Relaxed structures: amorphous Zr58Hf42 oxynitride with 27% N

A learned potential made each cell by melting and quenching, and DFT then relaxed it at 0 K.

A cell of the glass, with its volume free (Hf16N18O49Zr22), relaxed in r2SCAN+rVV10:
105
Lattice="10.9671 0 0 0 10.9671 0 0 0 10.9671" pbc="T T T"
Zr 6.261 2.429 0.331
Zr 10.016 3.737 0.299
Zr 3.511 8.222 0.288
O 7.455 6.765 0.473
O 7.088 0.549 0.622
Hf 2.552 0.792 0.823
O 5.732 4.375 0.833
O 5.432 9.093 0.869
O 4.288 1.973 0.955
Zr 3.776 4.778 1.011
Zr 0.816 6.749 0.963
O 8.033 3.31 1.111
O 4.555 6.608 1.633
Zr 8.747 7.98 1.606
O 9.513 0.599 1.658
Hf 7.271 5.199 1.848
O 9.343 5.323 1.826
O 1.134 10.606 1.978
N 10.85 3.08 2.063
O 1.858 5.355 2.142
N 2.288 7.976 2.122
O 3.712 10.602 2.232
O 10.546 7.586 2.608
N 7.849 9.455 2.643
Hf 7.601 0.519 2.652
N 2.226 1.907 2.744
O 6.253 2.173 2.682
Zr 5.909 8.783 2.751
Hf 0.134 1.14 2.912
O 7.126 7 2.988
Zr 4.418 1.392 3.076
O 3.738 4.309 3.164
Hf 2.332 9.591 3.335
Hf 9.52 3.802 3.419
Zr 3.319 6.608 3.392
Hf 1.698 3.716 3.483
N 7.577 4.483 3.832
N 5.864 10.763 3.813
O 4.159 8.603 4.046
O 8.507 1.791 4.081
O 10.797 5.032 4.414
O 10.913 2.614 4.534
O 4.984 6.129 4.512
Hf 10.887 7.066 4.487
O 10.665 0.059 4.62
O 4.723 2.381 4.905
O 2.535 0.064 4.987
Zr 6.712 2.933 4.961
Zr 6.929 6.123 5.043
N 2.201 6.064 5.07
N 1.224 8.562 5.116
O 9.119 7.338 5.379
N 2.283 3.331 5.559
Zr 5.414 9.726 5.603
Zr 3.981 4.646 5.668
Zr 9.085 0.786 5.943
N 6.479 7.903 6.142
Hf 0.911 10.268 6.134
N 6.108 4.566 6.245
Zr 3.246 1.619 6.285
Zr 0.243 3.637 6.342
O 7.407 10.426 6.314
N 7.597 2.13 6.677
Zr 2.335 7.303 6.727
O 3.955 8.576 6.875
Zr 8.349 8.632 6.864
O 9.971 9.995 6.876
N 4.697 0.098 6.954
O 9.519 4.517 6.977
N 10.295 1.918 7.182
O 4.435 2.718 7.495
O 1.994 0.612 7.646
N 3.768 5.765 7.583
O 1.614 9.119 7.841
Hf 5.371 7.319 7.89
Zr 6.259 1.101 7.969
Hf 8.699 3.181 8.231
O 1.223 3.505 8.241
O 1.119 6.586 8.201
O 9.53 7.632 8.25
Hf 5.281 4.213 8.519
Hf 3.584 10.066 8.514
O 7.13 8.323 8.665
O 6.464 5.848 8.838
Zr 0.54 1.545 8.951
O 7.705 0.05 9.052
Hf 2.066 5.087 9.173
Zr 0.134 8.544 9.191
N 6.651 2.829 9.265
N 4.609 8.465 9.419
O 5.15 0.164 9.523
Zr 8.312 6.636 9.612
O 8.9 4.76 9.653
O 10.746 10.551 9.654
N 9.687 2.162 9.885
O 3.793 4.11 9.932
Hf 6.411 9.646 10.137
O 2.881 10.248 10.471
Hf 9.062 0.269 10.63
O 1.514 1.99 10.622
O 1.449 8.18 10.598
O 0.626 4.989 10.672
O 2.834 6.251 10.801
O 10.044 7.34 10.831
O 8.369 9.268 10.913

A cell of the glass, with its volume free (Hf16N18O49Zr22), relaxed in r2SCAN+rVV10:
105
Lattice="11.1219 0 0 0 11.1219 0 0 0 11.1219" pbc="T T T"
Hf 5.667 6.305 0.01
O 2.903 1.218 0.236
N 2.014 4.252 0.39
O 5.403 0.61 0.477
Hf 10.114 10.536 0.817
Zr 1.214 2.307 0.884
O 9.581 6.353 1.279
O 5.955 8.031 1.343
O 4.796 3.379 1.44
O 4.159 6.212 1.428
O 0.616 0.238 1.61
Zr 8.099 7.893 1.628
N 1.989 8.403 1.609
O 8.271 0.093 1.692
O 10.669 2.875 1.785
Zr 9.273 4.194 1.816
Hf 4.155 1.347 1.892
Zr 3 4.59 2.08
Zr 0.329 7.152 2.145
N 10.007 8.878 2.054
O 7.989 2.667 2.255
O 7.269 5.299 2.401
Zr 4.225 8.183 2.459
N 3.544 10.552 2.611
N 2.476 2.532 2.672
Hf 6.255 3.578 2.78
O 1.205 5.467 2.921
Zr 1.504 10.024 3.034
Zr 7.77 0.892 3.512
N 5.768 1.424 3.47
O 9.801 5.201 3.528
N 8.054 7.702 3.665
O 4.673 4.104 4.025
N 0.608 8.142 4.03
N 5.272 8.861 4.033
O 3.351 7.006 4.135
Hf 9.756 8.97 4.195
O 10.904 10.797 4.172
Hf 7.971 5.739 4.42
O 8.146 10.226 4.417
Hf 4.406 10.684 4.489
Hf 2.301 2.628 4.743
O 0.224 2.947 4.836
N 7.235 3.766 4.781
Zr 0.33 5.008 4.817
O 8.945 1.609 5.09
N 2.506 9.956 5.118
N 2.341 4.526 5.295
Hf 6.826 8.678 5.273
O 3.903 1.497 5.446
Zr 4.124 5.498 5.44
Hf 2.058 7.897 5.549
Hf 5.561 2.72 5.603
O 6.44 6.521 5.605
Zr 10.744 0.957 5.69
O 6.046 10.598 5.763
O 9.356 5.136 6.003
O 9.147 8.136 6.006
O 0.559 6.546 6.206
O 1.551 1.492 6.353
Zr 8.517 3.179 6.371
O 3.809 6.989 6.825
N 6.839 1.905 6.956
N 5.23 4.293 6.952
Hf 2.152 10.675 7.095
N 0.003 10.735 7.226
Zr 9.849 6.781 7.288
O 6.097 8.452 7.365
O 1.998 8.717 7.532
O 10.252 2.363 7.566
Zr 6.222 11.106 7.647
Zr 6.102 6.156 7.778
O 4.138 10.333 7.776
O 8.071 10.157 8.053
Hf 1.157 2.327 8.277
O 8.117 3.72 8.314
N 7.997 6.478 8.318
O 2.153 3.961 8.407
Hf 3.986 8.339 8.355
Zr 6.139 3.124 8.715
O 2.27 0.773 8.811
O 4.995 1.47 8.757
O 10.819 5.49 8.829
Zr 10.002 10.187 8.787
O 9.729 8.103 8.996
Zr 7.371 8.436 9.229
N 5.448 7.425 9.502
Zr 9.306 2.58 9.597
O 2.671 6.924 9.553
O 6.084 10.298 9.633
O 5.8 4.856 9.714
Hf 1.573 5.276 9.777
Zr 4.01 0.215 9.983
O 0.258 2.576 10.056
O 3.346 9.414 10.107
N 9.393 0.548 10.211
O 7.306 2.091 10.156
Zr 9.547 6.204 10.278
O 0.165 9.708 10.428
Zr 1.695 8.421 10.711
O 9.215 4.251 10.853
O 7.636 6.83 10.918
Hf 7.306 0.218 10.97
O 0.432 6.761 10.985
O 8.211 9.378 11.004

A cell of the glass, with its volume free (Hf15N18O47Zr22), relaxed in r2SCAN+rVV10:
102
Lattice="10.9484 0 0 0 10.9484 0 0 0 10.9484" pbc="T T T"
Hf 8.6 4.568 0.103
Zr 7.661 9.903 0.21
O 4.109 4.012 0.313
O 0.343 1.531 0.405
O 1.498 4.281 0.54
O 6.722 7.92 0.574
O 8.922 0.499 0.817
Zr 4.225 0.604 0.845
O 9.736 6.215 1.018
O 3.902 9.48 0.975
O 9.096 8.679 1.067
Hf 5.908 3.537 1.286
Zr 3.097 5.549 1.444
N 9.83 3.587 1.502
N 6.145 10.385 1.557
O 1.48 6.635 1.671
N 7.43 5.152 1.788
O 4.389 7.091 1.762
O 2.791 1.247 2.143
Zr 10.031 1.538 2.111
Hf 0.3 5.086 2.058
Zr 7.91 7.186 2.098
O 7.556 2.475 2.326
O 5.078 1.971 2.487
O 4.626 4.556 2.756
Zr 4.94 8.858 2.809
O 0.307 0.016 2.92
Zr 6.739 0.69 3.052
O 1.995 4.288 3.117
Hf 8.496 4.084 3.244
O 8.722 0.22 3.516
N 6.349 7.298 3.527
Hf 2.191 0.218 3.732
Hf 3.567 2.899 3.678
O 3.14 9.364 3.671
O 8.876 8.043 3.931
O 9.699 2.515 4.016
N 10.219 5.154 3.962
Zr 10.219 9.694 4.135
O 0.454 8.016 4.228
N 6.142 9.889 4.262
O 1.686 2.098 4.417
Zr 5.23 5.728 4.412
O 3.895 0.976 4.73
O 7.13 4.594 4.659
O 3.606 6.875 4.704
O 6.693 1.529 5.077
Zr 0.455 3.58 5.058
Hf 7.191 8.241 5.23
N 4.577 3.7 5.344
Zr 2.291 8.225 5.334
O 1.161 10.202 5.316
Hf 10.206 6.716 5.373
Hf 8.82 1.306 5.495
Zr 5.3 10.885 5.848
N 9.499 10.402 6.012
O 2.052 4.191 6.176
O 6.027 6.759 6.242
Zr 6.535 3.415 6.258
N 10.533 2.156 6.413
O 0.939 7.095 6.401
O 3.803 9.452 6.36
N 8.728 7.523 6.605
O 10.589 4.923 6.732
Zr 0.518 0.281 6.986
N 6.513 9.389 7.01
Zr 3.532 2.97 7.102
N 7.954 2.1 7.242
O 2.268 1.302 7.322
O 7.929 4.7 7.29
Zr 4.861 8.067 7.522
O 3.062 6.988 7.641
O 4.945 1.015 7.655
Zr 1.565 5.512 7.689
Hf 9.541 3.427 7.774
Zr 8.39 9.874 7.894
N 5.399 3.528 8.018
Zr 7.753 6.517 8.071
O 1.708 9.752 8.089
Hf 3.386 0.008 8.521
O 10.282 10.806 8.577
N 2.793 4.096 8.747
O 0.143 2.723 9.037
O 5.762 6.734 9.013
Hf 6.701 2.225 9.214
O 0.66 6.646 9.193
N 4.117 9.09 9.235
O 8.56 8.409 9.348
N 7.713 0.166 9.435
Zr 2.028 8.194 9.36
Hf 4.743 4.843 9.489
O 9.082 5.807 9.486
O 8.68 2.861 9.697
Zr 9.82 1.161 10.005
N 3.075 1.12 10.146
Hf 1.79 2.796 10.234
N 6.607 4.151 10.343
O 3.426 6.494 10.38
Hf 10.094 7.56 10.475
O 0.635 8.843 10.556
Zr 4.806 7.922 10.841
O 5.75 1.763 10.936

A cell of the glass, with its volume free (Hf15N16O46Zr20), relaxed in r2SCAN+rVV10:
97
Lattice="10.7021 0 0 0 10.7021 0 0 0 10.7021" pbc="T T T"
Zr 6.362 2.88 0.141
O 2.754 1.743 0.284
O 0.884 7.178 0.34
O 3.699 7.16 0.293
O 3.513 9.778 0.325
O 5.724 0.852 0.509
O 8.6 10.48 0.52
Zr 1.173 3.159 0.666
O 10.349 4.695 0.707
Zr 10.683 0.098 1.23
O 7.027 6.481 1.176
N 2.419 4.778 1.261
O 7.934 2.492 1.458
O 5.576 4.086 1.454
Hf 8.33 4.976 1.454
Hf 5.376 7.811 1.656
Zr 3.575 0.438 1.919
Hf 1.006 6.185 1.976
Hf 7.183 0.412 2.071
O 0.105 2.179 2.308
O 9.65 6.388 2.382
O 9.961 9.282 2.534
Hf 4.056 4.621 2.613
N 6.991 9.041 2.644
N 1.611 10.695 2.591
O 4.248 9.026 2.909
O 3.116 2.314 2.979
O 1.768 7.733 2.998
N 4.977 6.435 3.105
N 5.367 0.721 3.216
Zr 8.688 7.881 3.327
Zr 9.068 2.709 3.405
N 7.954 4.45 3.429
N 8.277 0.9 3.776
O 2.616 5.495 3.949
Hf 0.763 9.236 3.986
Zr 1.34 1.658 4.106
Zr 3.499 7.486 4.208
O 4.845 3.912 4.366
Zr 5.953 9.665 4.43
Zr 4.407 1.877 4.719
Zr 6.753 5.133 4.939
O 7.465 7.083 4.974
N 10.039 8.03 5.007
O 0.263 0.137 5.132
O 2.873 0.537 5.128
N 10.328 2.663 5.071
O 2.322 2.95 5.452
O 2.035 8.71 5.504
N 4.715 8.573 5.646
Zr 9.069 0.663 5.741
Hf 3.222 4.745 5.803
O 7.704 9.741 5.759
O 5.221 0.292 5.854
O 1.145 5.188 6.252
O 5.146 5.506 6.269
O 3.147 6.714 6.348
O 7.697 1.907 6.504
Zr 8.612 7.99 6.509
O 5.042 2.706 6.575
Zr 1.165 7.173 6.745
Hf 3.368 9.971 6.741
Zr 0.643 3.247 6.818
N 7.443 4.615 6.869
Hf 5.056 7.364 7.329
Hf 6.117 1.093 7.415
O 9.886 1.776 7.583
O 10.02 7.011 7.664
O 1.663 1.649 7.804
O 3.333 4.173 7.797
Hf 5.507 4.216 7.904
O 7.076 7.667 7.971
O 1.646 9.53 7.998
O 9.397 9.779 7.999
Zr 8.44 3.382 8.061
O 10.2 4.366 8.252
N 4.225 0.677 8.359
N 4.031 8.683 8.458
Zr 0.31 0.319 8.641
O 6.832 10.435 8.738
O 6.643 2.551 8.772
N 1.768 6.654 8.77
Hf 3.149 2.293 9.045
N 5.142 5.984 8.973
Zr 10.545 6.048 9.459
O 1.707 3.843 9.585
Zr 8.24 9.28 9.672
Hf 5.021 10.009 9.696
O 4.593 3.525 9.782
Hf 6.982 6.45 9.783
Zr 3.245 5.414 9.862
Hf 2.275 8.438 9.876
O 8.924 7.337 9.989
N 7.719 4.519 10.053
O 0.076 1.516 10.345
O 0.64 9.719 10.358
O 6.352 8.509 10.475

A cell of the glass, with its volume free (Hf16N18O47Zr21), relaxed in r2SCAN+rVV10:
102
Lattice="10.9588 0 0 0 10.9588 0 0 0 10.9588" pbc="T T T"
O 0.693 0.807 0.009
O 0.351 9.036 0.04
Hf 2.239 4.916 0.308
O 0.065 4.771 0.627
O 9.578 2.569 0.679
O 3.491 0.496 0.764
O 1.814 2.963 0.821
Hf 7.401 6.23 0.943
Zr 5.723 0.698 0.991
Zr 9.535 8.486 0.964
Hf 5.199 8.568 0.975
O 7.107 2.598 1.228
Zr 5.419 3.783 1.177
Zr 1.936 7.957 1.198
O 7.607 0.223 1.712
Zr 1.871 1.207 1.748
O 7.284 8.204 1.665
O 0.063 7.393 1.975
O 2.293 5.862 2.069
N 5.855 5.399 2.196
Zr 8.822 1.721 2.294
O 4.811 2.236 2.286
N 3.725 8.016 2.416
N 5.393 10.102 2.406
Hf 10.627 5.507 2.532
N 8.636 5.687 2.484
O 1.558 9.919 2.557
O 9.415 9.484 2.679
O 10.867 1.305 2.913
Hf 7.335 9.779 3.209
Hf 4.271 6.202 3.435
Hf 3.523 9.932 3.371
O 2.89 1.035 3.507
O 0.589 3.868 3.464
N 8.644 2.997 3.828
O 3.558 4.176 3.986
Zr 7.297 4.875 3.955
Zr 10.808 10.394 3.971
Hf 4.348 2.263 4.418
N 8.681 0.223 4.486
O 0.159 6.118 4.572
O 5.706 0.685 4.659
Hf 10.598 2.552 4.688
N 5.823 6.228 4.706
O 6.117 3.259 4.848
Zr 1.84 4.848 4.863
O 2.873 6.682 4.857
N 6.895 9.044 5.091
Hf 7.468 1.772 5.318
O 10.421 9.026 5.324
N 3.372 9.805 5.368
N 0.419 0.713 5.7
O 8.233 5.485 5.658
O 0.971 3.404 6.044
Hf 6.823 7.163 6.193
Hf 10.641 7.201 6.178
Zr 5.422 10.143 6.234
Zr 8.537 9.726 6.253
N 3.491 1.837 6.366
N 9.14 2.75 6.415
Hf 2.385 0.072 6.618
O 8.772 7.768 6.634
O 4.961 8.029 6.742
O 2.523 5.165 6.843
Hf 3.11 7.101 6.819
N 6.903 0.734 7.116
O 1.318 7.826 7.117
Zr 10.234 1.412 7.421
Zr 8.546 4.527 7.495
Zr 2.439 3.271 7.738
O 10.217 5.93 7.724
O 6.903 6.043 7.944
N 6.942 9.183 7.906
O 9.626 10.39 7.887
N 4.212 10.353 8.031
O 4.44 3.863 8.088
Zr 5.339 1.956 8.167
O 6.976 3.452 8.333
O 0.795 2.088 8.491
O 1.495 10.463 8.535
O 4.097 6.679 8.614
Zr 5.304 8.508 8.889
O 3.403 1.789 9.138
Zr 5.46 5.257 9.119
Hf 7.479 10.704 9.199
O 9.271 1.283 9.422
N 9.561 4.035 9.353
O 1.405 4.329 9.424
Zr 10.648 5.814 9.705
Zr 10.735 10.455 9.732
Zr 3.181 10.778 9.735
N 6.336 1.453 9.935
Zr 7.967 2.848 10.233
Hf 0.165 2.827 10.358
O 1.521 6.677 10.544
O 8.889 9.781 10.454
N 5.789 9.947 10.452
O 5.865 7.1 10.553
O 6.846 4.632 10.689
O 4.15 4.563 10.771
O 9.11 6.79 10.757
O 3.365 8.834 10.786

A cell of the glass, with its volume free (Hf15N18O47Zr22), relaxed in r2SCAN+rVV10:
102
Lattice="10.8281 0 0 0 10.8281 0 0 0 10.8281" pbc="T T T"
O 10.576 1.367 0
Hf 8.343 5.935 0.004
N 4.603 3.711 0.103
N 1.766 7.871 0.057
O 6.469 1.22 0.4
Zr 8.691 0.871 0.661
O 1.479 2.83 0.755
O 9.731 7.249 0.786
Hf 3.738 8.018 0.796
O 3.736 1.162 0.879
Hf 6.372 3.422 1.108
Zr 1.721 0.431 1.23
Zr 0.862 6.356 1.184
O 10.292 4.641 1.301
O 7.577 5.008 1.734
Zr 5.194 0.317 1.988
O 4.905 6.675 1.986
O 0.484 9.812 2.028
O 3.092 9.808 1.969
N 8.241 10.292 2.07
O 2.576 7.126 2.39
Zr 9.466 8.712 2.35
O 9.778 1.823 2.491
O 4.94 3.942 2.686
O 1.67 4.861 2.701
N 6.854 1.942 2.788
Hf 0.493 3.131 2.809
O 1.912 1.617 2.885
O 5.606 9.471 2.998
O 0.193 7.246 3.051
Zr 3.621 5.419 3.176
N 7.986 7.494 3.362
Zr 1.8 8.821 3.448
Zr 5.939 7.582 3.47
Hf 8.457 5.438 3.561
Hf 8.379 0.743 3.68
O 4.475 0.91 3.817
O 10.143 4.439 3.975
Hf 5.843 2.988 4.269
O 9.775 9.539 4.315
O 3.655 8.69 4.581
O 1.603 10.522 4.56
N 6.992 4.707 4.656
Zr 0.606 5.998 4.69
O 4.783 6.201 4.694
Zr 2.563 1.467 4.914
O 1.003 2.818 4.861
O 2.535 5.656 5.04
Zr 5.156 10.116 5.111
N 7.231 10.47 5.109
O 4.068 3.092 5.422
O 9.493 6.549 5.369
O 9.276 1.45 5.467
N 1.236 7.995 5.513
N 6.147 8.101 5.532
Zr 8.193 8.506 5.462
O 6.487 2.018 5.93
Zr 0.261 9.833 6.002
Hf 3.29 7.31 6.081
Zr 6.303 5.93 6.216
N 3.99 0.571 6.403
Hf 10.545 2.679 6.48
O 0.399 4.756 6.64
Hf 7.86 0.627 6.841
N 1.059 0.951 6.89
O 8.787 3.999 6.928
N 9.153 9.725 7.003
Hf 4.87 2.385 7.205
O 7.82 6.987 7.219
Zr 9.567 5.858 7.41
O 4.788 6.453 7.458
O 6.147 4.224 7.654
O 2.148 6.409 7.655
N 3.396 8.793 7.824
O 9.238 1.771 8.037
Zr 2.764 10.768 7.97
O 0.851 9.65 8.191
O 6.657 9.767 8.231
Hf 1.721 4.584 8.261
O 6.689 1.691 8.36
N 3.486 3.653 8.396
O 0.566 2.902 8.649
O 10.297 7.439 8.562
Hf 7.874 3.442 8.657
Zr 5.161 8.147 8.842
Zr 8.613 8.742 8.822
Zr 10.713 0.569 8.937
O 4.236 1.182 8.937
Zr 1.56 7.868 8.9
N 9.335 4.912 9.336
Zr 4.912 5.001 9.323
Hf 5.856 0.209 9.629
O 1.884 0.529 9.868
O 7.382 7.409 9.866
N 9.004 10.381 9.896
N 4.259 6.8 10.039
O 6.812 4.628 10.116
O 1.257 5.112 10.129
Zr 3.126 2.559 10.329
Hf 10.538 3.495 10.511
N 4.958 9.467 10.561
O 8.446 2.829 10.706
